Relaxed surfaces of CaCdGe2N4 (I-4)

Miller indices refer to the conventional cell with roughly a = 5.3 Å, c = 7.5 Å. A slab's termination, or an adsorbate's site, needn't be the most stable one. Unless it was free, the lattice is the bulk crystal's, which may come from another functional.

A (102) slab (7 Ca, 7 Cd, 14 Ge and 28 N atoms), relaxed in r2SCAN+rVV10 with the first 24 atoms held:
56
Lattice="5.1729 0 0 0 12.9645 0 0 0 24.8336" pbc="T T F"
N 3.851 10.778 10.627
N 4.262 0.741 10.799
Ge 0 2.354 10.837
Cd 0 5.595 10.837
N 3.497 7.177 10.834
Ca 0 8.836 10.837
Ge 0 12.078 10.837
N 3.909 3.685 11.089
N 1.264 2.232 12.186
Ca 2.586 0.29 12.396
Ge 2.586 3.531 12.396
N 1.676 5.159 12.358
Ge 2.586 6.772 12.396
Cd 2.586 10.014 12.396
N 0.91 11.595 12.393
N 1.322 8.103 12.647
N 3.851 6.65 13.745
N 4.262 9.578 13.917
Cd 0 1.467 13.955
N 3.497 3.049 13.951
Ca 0 4.708 13.955
Ge 0 7.95 13.955
Ge 0 11.191 13.955
N 3.909 12.521 14.206
N 3.809 1.785 7.483
Ca 5.144 12.847 7.492
N 4.346 4.739 7.62
N 3.582 11.306 7.692
Ge 4.901 3.048 7.945
Cd 5.027 9.718 7.895
Ge 5.024 6.318 8.029
N 3.983 7.75 8.016
N 1.347 6.332 9.015
Cd 2.602 1.056 9.201
Ca 2.584 4.389 9.192
Ge 2.593 7.704 9.237
N 1.673 9.293 9.225
Ge 2.631 10.919 9.195
N 0.961 2.782 9.282
N 1.291 12.213 9.46
N 1.268 11.078 15.331
N 1.66 1.037 15.496
Cd 2.567 5.854 15.547
N 0.952 7.387 15.483
Ge 2.62 2.583 15.553
Ca 2.541 9.148 15.608
Ge 2.634 12.385 15.6
N 1.403 3.984 15.851
N 4.02 2.502 16.785
Ge 5.033 3.952 16.784
Ge 4.926 7.205 16.848
N 4.261 5.53 17.044
Cd 4.888 10.48 16.972
Ca 0.031 0.582 17.207
N 3.467 12.109 17.178
N 3.99 8.56 17.363
